Relaxed structures from a DFT study of Ru(chd)(CO)3 adsorbed on Ru/Si-terminated CsCl-type RuSi(110) precovered with 12.9 Si per nm²

They can include metastable forms and reference structures, such as a clean host or a free molecule. Learned potentials proposed many of the starting structures, and made any amorphous part.

A slab (Ru56Si82), relaxed in rev-vdW-DF2 with the first 56 atoms held:
138
Lattice="14.3579 0 0 -4.786 11.8446 0 0 0 22.5" pbc="T T F"
Si 3.59 0 6
Si 10.768 0 6
Ru 1.196 0.846 6
Ru 8.375 0.846 6
Si 5.982 1.692 6
Si 13.161 1.692 6
Ru 3.59 2.538 6
Ru 10.768 2.538 6
Si 1.196 3.384 6
Si 8.375 3.384 6
Ru -1.196 4.23 6
Ru 5.982 4.23 6
Si 3.59 5.076 6
Si 10.768 5.076 6
Ru 1.196 5.922 6
Ru 8.375 5.922 6
Si -1.196 6.768 6
Si 5.982 6.768 6
Ru 3.59 7.614 6
Ru 10.768 7.614 6
Si 1.197 8.46 6
Si 8.375 8.46 6
Ru -1.196 9.306 6
Ru 5.982 9.306 6
Si -3.59 10.152 6
Si 3.59 10.152 6
Ru 1.197 10.999 6
Ru 8.375 10.999 6
Si 0 0 8.072
Si 7.179 0 8.072
Ru 4.786 0.846 8.072
Ru 11.965 0.846 8.072
Si 2.393 1.692 8.072
Si 9.572 1.692 8.072
Ru 0 2.538 8.072
Ru 7.179 2.538 8.072
Si 4.786 3.384 8.072
Si 11.965 3.384 8.072
Ru 2.393 4.23 8.072
Ru 9.572 4.23 8.072
Si 0 5.076 8.072
Si 7.179 5.076 8.072
Ru -2.393 5.922 8.072
Ru 4.786 5.922 8.072
Si 2.393 6.768 8.072
Si 9.572 6.768 8.072
Ru 0 7.614 8.072
Ru 7.179 7.614 8.072
Si -2.393 8.46 8.072
Si 4.786 8.46 8.072
Ru 2.393 9.306 8.072
Ru 9.572 9.306 8.072
Si 0 10.152 8.072
Si 7.179 10.152 8.072
Ru -2.393 10.999 8.072
Ru 4.786 10.999 8.072
Ru 1.201 0.817 10.115
Ru 8.387 0.86 10.112
Si 5.989 1.692 10.146
Si 13.166 1.68 10.137
Ru 3.606 2.538 10.124
Si 1.22 3.378 10.119
Ru 5.992 4.258 10.146
Ru 1.182 5.924 10.146
Si 1.188 8.456 10.123
Ru 5.967 9.309 10.129
Si 3.586 10.163 10.11
Ru 1.195 11.012 10.116
Si -1.191 11.836 10.146
Si 5.983 11.837 10.146
Ru 10.749 2.587 10.179
Si 8.383 3.41 10.181
Ru -1.214 4.243 10.166
Si 3.613 5.078 10.179
Si 10.764 5.093 10.197
Ru 8.388 5.925 10.194
Si -1.196 6.757 10.174
Si 5.969 6.774 10.185
Ru 3.597 7.585 10.155
Ru 10.773 7.621 10.194
Si 8.36 8.466 10.194
Ru -1.191 9.297 10.155
Si -3.587 10.148 10.17
Ru 8.385 10.984 10.185
Si 2.396 1.641 12.118
Si 9.562 1.681 12.107
Ru 0.046 2.489 12.148
Ru 2.372 9.325 12.129
Si 7.159 0.002 12.198
Ru 4.792 0.868 12.175
Ru 11.961 0.888 12.241
Ru 7.19 2.51 12.191
Si 4.842 3.421 12.172
Si 11.939 3.405 12.162
Ru 2.394 4.193 12.172
Si 0.072 5.007 12.154
Si 7.123 5.06 12.226
Si 2.433 6.748 12.159
Si 9.563 6.765 12.187
Ru 7.088 7.664 12.244
Si -2.343 8.503 12.206
Si 0.004 10.154 12.174
Si 7.143 10.165 12.172
Ru -2.377 11.01 12.232
Ru 4.749 11.006 12.176
Ru 4.766 5.898 12.331
Ru 11.955 5.932 12.343
Ru 0.036 7.611 12.277
Si 4.755 8.488 12.268
Si 9.577 11.815 12.264
Ru 9.498 4.302 12.424
Ru 9.555 9.267 12.353
Si 3.733 2.492 14.105
Si 13.099 2.499 14.185
Si 1.664 8.034 14.219
Si 10.171 0.472 14.274
Si 8.798 2.471 14.344
Si 11.087 7.561 14.264
Si 5.702 0.383 14.449
Si 1.29 2.322 14.358
Si 11.848 4.523 14.42
Si 8.374 5.658 14.38
Si -0.615 5.945 14.4
Si 8.548 8.048 14.402
Si 2.412 10.288 14.421
Si 1.58 4.73 14.471
Si 5.997 5.115 14.533
Si 3.406 6.298 14.531
Si 6.053 8.106 14.543
Si -0.833 8.344 14.513
Si 4.736 10.081 14.504
Si -1.015 10.814 14.466
Si -3.192 11.735 14.532
Si 12.453 0.329 14.645
Si 6.44 2.714 14.563
Si 9.243 10.383 14.611
Si 9.813 4.226 15.538
Si 5.136 6.597 16.191

A slab (Ru56Si82), relaxed in rev-vdW-DF2 with the first 56 atoms held:
138
Lattice="14.3579 0 0 -4.786 11.8446 0 0 0 22.5" pbc="T T F"
Si 3.59 0 6
Si 10.768 0 6
Ru 1.196 0.846 6
Ru 8.375 0.846 6
Si 5.982 1.692 6
Si 13.161 1.692 6
Ru 3.59 2.538 6
Ru 10.768 2.538 6
Si 1.196 3.384 6
Si 8.375 3.384 6
Ru -1.196 4.23 6
Ru 5.982 4.23 6
Si 3.59 5.076 6
Si 10.768 5.076 6
Ru 1.196 5.922 6
Ru 8.375 5.922 6
Si -1.196 6.768 6
Si 5.982 6.768 6
Ru 3.59 7.614 6
Ru 10.768 7.614 6
Si 1.197 8.46 6
Si 8.375 8.46 6
Ru -1.196 9.306 6
Ru 5.982 9.306 6
Si -3.59 10.152 6
Si 3.59 10.152 6
Ru 1.197 10.999 6
Ru 8.375 10.999 6
Si 0 0 8.072
Si 7.179 0 8.072
Ru 4.786 0.846 8.072
Ru 11.965 0.846 8.072
Si 2.393 1.692 8.072
Si 9.572 1.692 8.072
Ru 0 2.538 8.072
Ru 7.179 2.538 8.072
Si 4.786 3.384 8.072
Si 11.965 3.384 8.072
Ru 2.393 4.23 8.072
Ru 9.572 4.23 8.072
Si 0 5.076 8.072
Si 7.179 5.076 8.072
Ru -2.393 5.922 8.072
Ru 4.786 5.922 8.072
Si 2.393 6.768 8.072
Si 9.572 6.768 8.072
Ru 0 7.614 8.072
Ru 7.179 7.614 8.072
Si -2.393 8.46 8.072
Si 4.786 8.46 8.072
Ru 2.393 9.306 8.072
Ru 9.572 9.306 8.072
Si 0 10.152 8.072
Si 7.179 10.152 8.072
Ru -2.393 10.999 8.072
Ru 4.786 10.999 8.072
Si 3.596 0.003 10.136
Ru 8.395 0.84 10.114
Ru 1.187 0.865 10.125
Si 5.982 1.705 10.117
Si 13.161 1.69 10.109
Ru 3.593 2.531 10.13
Si 1.17 3.383 10.125
Si 8.384 3.402 10.148
Ru -1.211 4.253 10.095
Ru 5.964 4.25 10.135
Si -1.178 6.777 10.143
Ru 10.768 7.651 10.149
Si 3.607 10.143 10.119
Ru 1.208 11.002 10.123
Ru 10.76 2.55 10.196
Si 3.589 5.044 10.188
Si 10.777 5.095 10.157
Ru 8.394 5.916 10.178
Ru 1.17 5.953 10.181
Si 5.967 6.752 10.215
Ru 3.601 7.571 10.174
Si 8.366 8.449 10.206
Si 1.215 8.464 10.154
Ru -1.166 9.3 10.197
Ru 5.979 9.284 10.176
Si -3.59 10.155 10.176
Ru 8.382 10.982 10.194
Si 5.986 11.838 10.153
Si 7.208 0.035 12.126
Si 9.525 1.688 12.14
Ru 7.201 2.534 12.126
Si 11.965 3.446 12.13
Si 0.032 0.034 12.209
Ru 4.828 0.867 12.196
Si 2.475 1.683 12.182
Ru -0.126 2.577 12.154
Ru 2.263 4.138 12.182
Si 7.113 5.011 12.166
Ru -2.323 5.959 12.163
Si 2.432 6.704 12.175
Si 9.629 6.78 12.172
Si -2.315 8.441 12.179
Ru 2.45 9.338 12.178
Si 7.169 10.139 12.173
Si 0.044 10.18 12.214
Ru 4.796 11.027 12.233
Ru -2.437 11.075 12.207
Ru 11.995 0.812 12.324
Si 4.742 3.341 12.252
Si -0.01 5.095 12.257
Ru 4.731 5.796 12.334
Ru 7.138 7.547 12.283
Si 4.796 8.437 12.291
Ru 9.558 9.24 12.339
Ru 9.574 4.283 12.364
Ru 0.084 7.693 12.462
Si 8.347 5.889 14.136
Si 10.459 0.68 14.206
Si 12.896 2.363 14.226
Si 1.207 2.571 14.197
Si 1.971 8.097 14.237
Si 2.743 10.585 14.248
Si -2.943 9.645 14.348
Si -0.773 11.568 14.291
Si 6.159 0.724 14.363
Si 9.172 2.754 14.425
Si 1.653 0.166 14.466
Si 11.122 4.058 14.486
Si 1.662 4.836 14.51
Si 6.011 5.177 14.509
Si 3.555 6.292 14.515
Si -0.607 9.168 14.543
Si 8.128 9.378 14.483
Si 8.505 11.795 14.458
Si 6.841 2.937 14.566
Si -2.501 6.265 14.577
Si 9.925 7.829 14.607
Si 6.058 8.185 14.582
Si 5.009 10.316 14.602
Si -0.128 6.501 14.734
Si 5.229 6.643 16.232
Si 0.703 8.205 16.275

A slab (Ru56Si82), relaxed in rev-vdW-DF2 with the first 56 atoms held:
138
Lattice="14.3579 0 0 -4.786 11.8446 0 0 0 22.5" pbc="T T F"
Si 3.59 0 6
Si 10.768 0 6
Ru 1.196 0.846 6
Ru 8.375 0.846 6
Si 5.982 1.692 6
Si 13.161 1.692 6
Ru 3.59 2.538 6
Ru 10.768 2.538 6
Si 1.196 3.384 6
Si 8.375 3.384 6
Ru -1.196 4.23 6
Ru 5.982 4.23 6
Si 3.59 5.076 6
Si 10.768 5.076 6
Ru 1.196 5.922 6
Ru 8.375 5.922 6
Si -1.196 6.768 6
Si 5.982 6.768 6
Ru 3.59 7.614 6
Ru 10.768 7.614 6
Si 1.197 8.46 6
Si 8.375 8.46 6
Ru -1.196 9.306 6
Ru 5.982 9.306 6
Si -3.59 10.152 6
Si 3.59 10.152 6
Ru 1.197 10.999 6
Ru 8.375 10.999 6
Si 0 0 8.072
Si 7.179 0 8.072
Ru 4.786 0.846 8.072
Ru 11.965 0.846 8.072
Si 2.393 1.692 8.072
Si 9.572 1.692 8.072
Ru 0 2.538 8.072
Ru 7.179 2.538 8.072
Si 4.786 3.384 8.072
Si 11.965 3.384 8.072
Ru 2.393 4.23 8.072
Ru 9.572 4.23 8.072
Si 0 5.076 8.072
Si 7.179 5.076 8.072
Ru -2.393 5.922 8.072
Ru 4.786 5.922 8.072
Si 2.393 6.768 8.072
Si 9.572 6.768 8.072
Ru 0 7.614 8.072
Ru 7.179 7.614 8.072
Si -2.393 8.46 8.072
Si 4.786 8.46 8.072
Ru 2.393 9.306 8.072
Ru 9.572 9.306 8.072
Si 0 10.152 8.072
Si 7.179 10.152 8.072
Ru -2.393 10.999 8.072
Ru 4.786 10.999 8.072
Si 3.593 0.012 10.144
Ru 1.18 0.858 10.111
Si 13.167 1.682 10.139
Ru 10.785 2.506 10.134
Si 1.194 3.388 10.147
Ru -1.184 4.221 10.103
Si 10.762 5.079 10.111
Ru 8.388 5.925 10.117
Si -1.194 6.787 10.14
Ru 10.749 7.639 10.13
Si 1.177 8.465 10.136
Ru 5.96 9.317 10.135
Si 3.592 10.148 10.125
Ru 1.195 11.009 10.147
Si 5.995 11.823 10.143
Ru 8.353 0.871 10.155
Si 5.984 1.711 10.165
Ru 3.6 2.528 10.159
Si 8.37 3.397 10.168
Ru 5.989 4.238 10.187
Si 3.61 5.062 10.189
Ru 1.182 5.939 10.195
Si 5.977 6.754 10.178
Ru 3.611 7.577 10.181
Si 8.382 8.451 10.156
Ru -1.195 9.309 10.182
Si -3.6 10.143 10.187
Ru 8.399 10.953 10.201
Si 7.192 0.022 12.127
Si 9.581 1.669 12.087
Si 11.992 3.408 12.139
Ru 11.968 5.912 12.095
Si 2.417 6.76 12.121
Ru 7.144 7.608 12.146
Si 0.019 0.041 12.241
Ru 11.981 0.795 12.235
Si 2.337 1.694 12.186
Ru -0.034 2.558 12.175
Si 4.8 3.378 12.212
Ru 9.615 4.249 12.166
Si -0.058 5.101 12.188
Si 7.313 5.122 12.193
Si -2.402 8.437 12.192
Si 4.757 8.498 12.203
Ru 2.376 9.278 12.204
Si 0.018 10.155 12.19
Ru 4.753 10.986 12.241
Ru -2.421 11.097 12.183
Ru 4.824 0.879 12.278
Ru 2.411 4.17 12.258
Si 9.581 6.746 12.285
Si 7.141 10.096 12.265
Ru 7.196 2.603 12.35
Ru 4.876 5.824 12.416
Ru -0.068 7.662 12.403
Ru 9.646 9.232 12.363
Si 10.433 0.715 14.241
Si 3.586 2.512 14.171
Si 9.004 2.704 14.215
Si 2.849 5.712 14.245
Si 1.737 7.944 14.178
Si 2.989 10.563 14.187
Si 8.422 10.851 14.195
Si 6.332 0.692 14.332
Si 12.388 2.137 14.301
Si 7.757 6.613 14.348
Si 5.699 7.835 14.304
Si 2.09 0.369 14.44
Si 10.925 4.057 14.355
Si 0.96 4.271 14.352
Si 6.227 4.636 14.412
Si -3.301 9.854 14.375
Si -0.503 11.381 14.382
Si 11.58 6.246 14.506
Si -0.926 9.008 14.481
Si 0.334 1.998 14.572
Si -0.413 6.318 14.556
Si 5.314 10.237 14.595
Si 9.782 7.821 14.707
Si 7.015 2.665 15.426
Si 4.734 6.051 15.559
Si 0.41 7.926 16.183

A slab (Ru56Si82), relaxed in rev-vdW-DF2 with the first 56 atoms held:
138
Lattice="14.3579 0 0 -4.786 11.8446 0 0 0 22.5" pbc="T T F"
Si 3.59 0 6
Si 10.768 0 6
Ru 1.196 0.846 6
Ru 8.375 0.846 6
Si 5.982 1.692 6
Si 13.161 1.692 6
Ru 3.59 2.538 6
Ru 10.768 2.538 6
Si 1.196 3.384 6
Si 8.375 3.384 6
Ru -1.196 4.23 6
Ru 5.982 4.23 6
Si 3.59 5.076 6
Si 10.768 5.076 6
Ru 1.196 5.922 6
Ru 8.375 5.922 6
Si -1.196 6.768 6
Si 5.982 6.768 6
Ru 3.59 7.614 6
Ru 10.768 7.614 6
Si 1.197 8.46 6
Si 8.375 8.46 6
Ru -1.196 9.306 6
Ru 5.982 9.306 6
Si -3.59 10.152 6
Si 3.59 10.152 6
Ru 1.197 10.999 6
Ru 8.375 10.999 6
Si 0 0 8.072
Si 7.179 0 8.072
Ru 4.786 0.846 8.072
Ru 11.965 0.846 8.072
Si 2.393 1.692 8.072
Si 9.572 1.692 8.072
Ru 0 2.538 8.072
Ru 7.179 2.538 8.072
Si 4.786 3.384 8.072
Si 11.965 3.384 8.072
Ru 2.393 4.23 8.072
Ru 9.572 4.23 8.072
Si 0 5.076 8.072
Si 7.179 5.076 8.072
Ru -2.393 5.922 8.072
Ru 4.786 5.922 8.072
Si 2.393 6.768 8.072
Si 9.572 6.768 8.072
Ru 0 7.614 8.072
Ru 7.179 7.614 8.072
Si -2.393 8.46 8.072
Si 4.786 8.46 8.072
Ru 2.393 9.306 8.072
Ru 9.572 9.306 8.072
Si 0 10.152 8.072
Si 7.179 10.152 8.072
Ru -2.393 10.999 8.072
Ru 4.786 10.999 8.072
Ru 1.189 0.822 10.146
Ru 8.392 0.849 10.111
Si 5.986 1.685 10.136
Si 13.155 1.679 10.128
Ru 3.609 2.516 10.148
Si 1.193 3.389 10.127
Si 8.378 3.395 10.132
Ru -1.201 4.245 10.132
Ru 5.972 4.249 10.12
Ru 10.75 7.648 10.149
Si 3.597 10.155 10.122
Ru 1.206 11.031 10.124
Si 5.991 11.841 10.139
Ru 10.763 2.563 10.183
Si 3.59 5.063 10.183
Si 10.774 5.095 10.158
Ru 8.381 5.924 10.184
Ru 1.171 5.951 10.187
Si -1.176 6.777 10.16
Si 5.961 6.758 10.172
Ru 3.597 7.585 10.161
Si 1.203 8.462 10.153
Si 8.355 8.453 10.196
Ru -1.196 9.312 10.162
Ru 5.989 9.268 10.167
Si -3.602 10.157 10.173
Ru 8.375 10.977 10.203
Si -1.199 11.836 10.162
Si 2.388 1.641 12.123
Si 9.546 1.685 12.122
Ru 7.185 2.527 12.121
Si 11.953 3.426 12.128
Si 0.063 10.21 12.107
Si 7.207 0.001 12.248
Ru -0.038 2.524 12.158
Si 4.827 3.407 12.197
Ru 2.34 4.174 12.184
Si 0.02 5.035 12.235
Si 7.109 5.019 12.157
Ru -2.354 5.955 12.192
Si 2.431 6.773 12.176
Si 9.61 6.774 12.154
Si -2.427 8.453 12.154
Ru 2.422 9.343 12.161
Si 7.146 10.136 12.189
Ru 4.79 11.018 12.159
Ru 4.786 0.84 12.277
Ru 11.977 0.851 12.322
Ru 4.76 5.862 12.292
Ru 7.15 7.578 12.325
Si 4.782 8.461 12.271
Ru -2.4 10.992 12.274
Si -4.783 11.835 12.269
Ru 9.557 4.288 12.37
Ru -0.023 7.755 12.353
Ru 9.571 9.26 12.397
Si 3.752 2.514 14.172
Si 12.949 2.485 14.191
Si 8.323 5.784 14.184
Si -1.147 9.193 14.187
Si 10.169 0.525 14.263
Si 1.225 2.474 14.284
Si 1.605 7.896 14.317
Si 9.082 2.728 14.414
Si -0.265 6.312 14.411
Si 4.625 10.123 14.447
Si -0.901 11.549 14.441
Si 1.57 0.132 14.532
Si 6.085 0.513 14.486
Si 6.701 2.844 14.519
Si 11.066 4.037 14.457
Si 1.608 4.768 14.511
Si 5.972 5.139 14.502
Si 3.464 6.252 14.478
Si 8.298 8.209 14.505
Si 2.305 10.15 14.507
Si 11.745 6.265 14.645
Si 5.907 8.155 14.597
Si 10.88 8.515 14.582
Si 9.344 10.4 14.679
Si 12.434 0.295 14.76
Si 5.1 6.571 16.203

A slab (Ru56Si82), relaxed in rev-vdW-DF2 with the first 56 atoms held:
138
Lattice="14.3579 0 0 -4.786 11.8446 0 0 0 22.5" pbc="T T F"
Si 3.59 0 6
Si 10.768 0 6
Ru 1.196 0.846 6
Ru 8.375 0.846 6
Si 5.982 1.692 6
Si 13.161 1.692 6
Ru 3.59 2.538 6
Ru 10.768 2.538 6
Si 1.196 3.384 6
Si 8.375 3.384 6
Ru -1.196 4.23 6
Ru 5.982 4.23 6
Si 3.59 5.076 6
Si 10.768 5.076 6
Ru 1.196 5.922 6
Ru 8.375 5.922 6
Si -1.196 6.768 6
Si 5.982 6.768 6
Ru 3.59 7.614 6
Ru 10.768 7.614 6
Si 1.197 8.46 6
Si 8.375 8.46 6
Ru -1.196 9.306 6
Ru 5.982 9.306 6
Si -3.59 10.152 6
Si 3.59 10.152 6
Ru 1.197 10.999 6
Ru 8.375 10.999 6
Si 0 0 8.072
Si 7.179 0 8.072
Ru 4.786 0.846 8.072
Ru 11.965 0.846 8.072
Si 2.393 1.692 8.072
Si 9.572 1.692 8.072
Ru 0 2.538 8.072
Ru 7.179 2.538 8.072
Si 4.786 3.384 8.072
Si 11.965 3.384 8.072
Ru 2.393 4.23 8.072
Ru 9.572 4.23 8.072
Si 0 5.076 8.072
Si 7.179 5.076 8.072
Ru -2.393 5.922 8.072
Ru 4.786 5.922 8.072
Si 2.393 6.768 8.072
Si 9.572 6.768 8.072
Ru 0 7.614 8.072
Ru 7.179 7.614 8.072
Si -2.393 8.46 8.072
Si 4.786 8.46 8.072
Ru 2.393 9.306 8.072
Ru 9.572 9.306 8.072
Si 0 10.152 8.072
Si 7.179 10.152 8.072
Ru -2.393 10.999 8.072
Ru 4.786 10.999 8.072
Si 3.595 -0.001 10.148
Ru 1.199 0.854 10.12
Ru 8.391 0.852 10.109
Si 5.963 1.684 10.146
Ru 5.975 4.231 10.125
Si 10.756 5.07 10.143
Si -1.197 6.778 10.116
Ru 10.755 7.636 10.121
Si 1.195 8.462 10.106
Ru -1.178 9.3 10.125
Si -3.596 10.139 10.125
Si 3.6 10.16 10.115
Ru 1.191 11.034 10.148
Si 5.997 11.841 10.129
Si 13.179 1.698 10.171
Ru 10.796 2.53 10.221
Ru 3.579 2.559 10.185
Si 1.201 3.385 10.174
Si 8.375 3.378 10.154
Ru -1.189 4.231 10.16
Si 3.603 5.073 10.21
Ru 1.201 5.915 10.183
Ru 8.368 5.916 10.172
Si 5.967 6.746 10.196
Ru 3.611 7.577 10.174
Si 8.358 8.458 10.171
Ru 5.985 9.264 10.154
Ru 8.359 11.015 10.179
Si 9.525 1.649 12.128
Ru 7.145 2.482 12.145
Si 9.596 6.81 12.119
Ru 2.393 9.323 12.137
Ru -2.425 10.975 12.145
Ru 4.812 11.01 12.149
Si 0.069 0.011 12.165
Si 2.353 1.673 12.188
Si 4.81 3.396 12.219
Si 11.983 3.458 12.192
Si 7.171 4.995 12.181
Si 0 5.05 12.166
Ru -2.409 5.979 12.166
Si 2.414 6.789 12.152
Ru -0.025 7.665 12.249
Si -2.4 8.478 12.191
Ru 9.563 9.305 12.241
Si 0.006 10.147 12.167
Si 7.139 10.093 12.174
Si 2.406 11.842 12.212
Ru 4.715 0.866 12.274
Ru 0.002 2.479 12.255
Ru 9.55 4.248 12.311
Ru 4.871 5.848 12.313
Ru 7.198 7.578 12.331
Si 4.757 8.486 12.258
Ru 12.039 0.756 12.438
Ru 2.382 4.252 12.387
Si 10.383 0.637 14.245
Si 12.751 2.382 14.244
Si 3.556 2.554 14.213
Si 8.328 6.031 14.195
Si -0.883 6.24 14.16
Si 1.562 8.004 14.186
Si 8.386 11.081 14.21
Si -0.955 11.178 14.291
Si 5.936 0.445 14.442
Si 8.953 2.616 14.352
Si 2.853 5.906 14.412
Si 10.901 6.291 14.436
Si -0.886 8.711 14.407
Si 2.471 10.286 14.387
Si -3.457 11.24 14.399
Si 1.263 1.77 14.491
Si 6.605 2.728 14.547
Si 10.891 3.939 14.478
Si 0.84 4.58 14.527
Si 6.087 5.062 14.53
Si 5.752 8.072 14.483
Si 8.129 8.671 14.452
Si 10.765 8.794 14.452
Si 4.816 10.26 14.483
Si 4.732 6.382 15.907
Si -0.026 2.92 16.079

A slab (Ru56Si82), relaxed in rev-vdW-DF2 with the first 56 atoms held:
138
Lattice="14.3579 0 0 -4.786 11.8446 0 0 0 22.5" pbc="T T F"
Si 3.59 0 6
Si 10.768 0 6
Ru 1.196 0.846 6
Ru 8.375 0.846 6
Si 5.982 1.692 6
Si 13.161 1.692 6
Ru 3.59 2.538 6
Ru 10.768 2.538 6
Si 1.196 3.384 6
Si 8.375 3.384 6
Ru -1.196 4.23 6
Ru 5.982 4.23 6
Si 3.59 5.076 6
Si 10.768 5.076 6
Ru 1.196 5.922 6
Ru 8.375 5.922 6
Si -1.196 6.768 6
Si 5.982 6.768 6
Ru 3.59 7.614 6
Ru 10.768 7.614 6
Si 1.197 8.46 6
Si 8.375 8.46 6
Ru -1.196 9.306 6
Ru 5.982 9.306 6
Si -3.59 10.152 6
Si 3.59 10.152 6
Ru 1.197 10.999 6
Ru 8.375 10.999 6
Si 0 0 8.072
Si 7.179 0 8.072
Ru 4.786 0.846 8.072
Ru 11.965 0.846 8.072
Si 2.393 1.692 8.072
Si 9.572 1.692 8.072
Ru 0 2.538 8.072
Ru 7.179 2.538 8.072
Si 4.786 3.384 8.072
Si 11.965 3.384 8.072
Ru 2.393 4.23 8.072
Ru 9.572 4.23 8.072
Si 0 5.076 8.072
Si 7.179 5.076 8.072
Ru -2.393 5.922 8.072
Ru 4.786 5.922 8.072
Si 2.393 6.768 8.072
Si 9.572 6.768 8.072
Ru 0 7.614 8.072
Ru 7.179 7.614 8.072
Si -2.393 8.46 8.072
Si 4.786 8.46 8.072
Ru 2.393 9.306 8.072
Ru 9.572 9.306 8.072
Si 0 10.152 8.072
Si 7.179 10.152 8.072
Ru -2.393 10.999 8.072
Ru 4.786 10.999 8.072
Ru 1.198 0.833 10.138
Si 13.142 1.683 10.146
Ru -1.198 4.22 10.122
Ru 6.001 4.204 10.12
Si 3.585 5.067 10.143
Si 10.771 5.069 10.13
Ru 8.366 5.933 10.137
Si -1.198 6.775 10.122
Si 5.99 6.77 10.128
Ru 3.585 7.601 10.108
Si 1.187 8.452 10.11
Ru 5.978 9.271 10.138
Si 3.585 10.148 10.117
Si 3.605 0.022 10.194
Ru 8.364 0.871 10.168
Si 5.991 1.694 10.2
Ru 3.579 2.545 10.182
Ru 10.797 2.496 10.188
Si 1.186 3.372 10.163
Si 8.371 3.391 10.18
Ru 1.206 5.897 10.186
Ru 10.771 7.647 10.153
Si 8.377 8.462 10.151
Ru -1.212 9.346 10.209
Si -3.586 10.166 10.188
Ru 1.189 11.03 10.152
Ru 8.377 10.982 10.184
Si 5.975 11.832 10.16
Si 4.863 3.45 12.134
Si 0 5.036 12.131
Ru 4.809 5.935 12.119
Si 2.44 6.776 12.14
Si 9.6 6.791 12.132
Ru 2.37 9.269 12.126
Si 7.129 10.069 12.15
Si 0.001 0.033 12.174
Si 2.326 1.705 12.172
Si 9.532 1.682 12.181
Ru -0.071 2.518 12.184
Si 11.942 3.417 12.241
Ru 9.628 4.268 12.172
Si 7.162 5.048 12.211
Ru -2.355 5.931 12.161
Si 4.746 8.453 12.235
Si 0.039 10.145 12.152
Ru 4.746 10.947 12.182
Ru 4.82 0.903 12.31
Ru 7.215 2.604 12.326
Ru -0.011 7.616 12.294
Ru 7.234 7.59 12.254
Si -2.388 8.459 12.268
Ru 9.617 9.312 12.321
Si 2.391 11.84 12.251
Ru 11.979 0.7 12.36
Ru 2.409 4.182 12.372
Ru -2.409 11.121 12.381
Si 3.668 2.614 14.109
Si 8.278 5.925 14.195
Si -0.933 6.075 14.191
Si 1.596 7.942 14.205
Si 10.338 0.524 14.315
Si 10.762 6.003 14.31
Si 8.085 11.037 14.306
Si 12.257 2.106 14.42
Si 2.809 5.782 14.44
Si 5.865 7.885 14.42
Si 8.147 8.566 14.431
Si 2.552 10.169 14.374
Si -0.746 10.98 14.381
Si 8.526 2.203 14.5
Si 5.973 3.331 14.531
Si 10.395 3.689 14.481
Si 0.873 4.446 14.475
Si 5.178 5.61 14.543
Si 10.726 8.434 14.55
Si -0.935 8.501 14.496
Si 4.88 10.078 14.51
Si -3.939 10.743 14.452
Si 6.081 0.321 14.556
Si 0.268 2.187 14.603
Si 2.265 0.697 14.718
Si 6.856 1.872 16.216
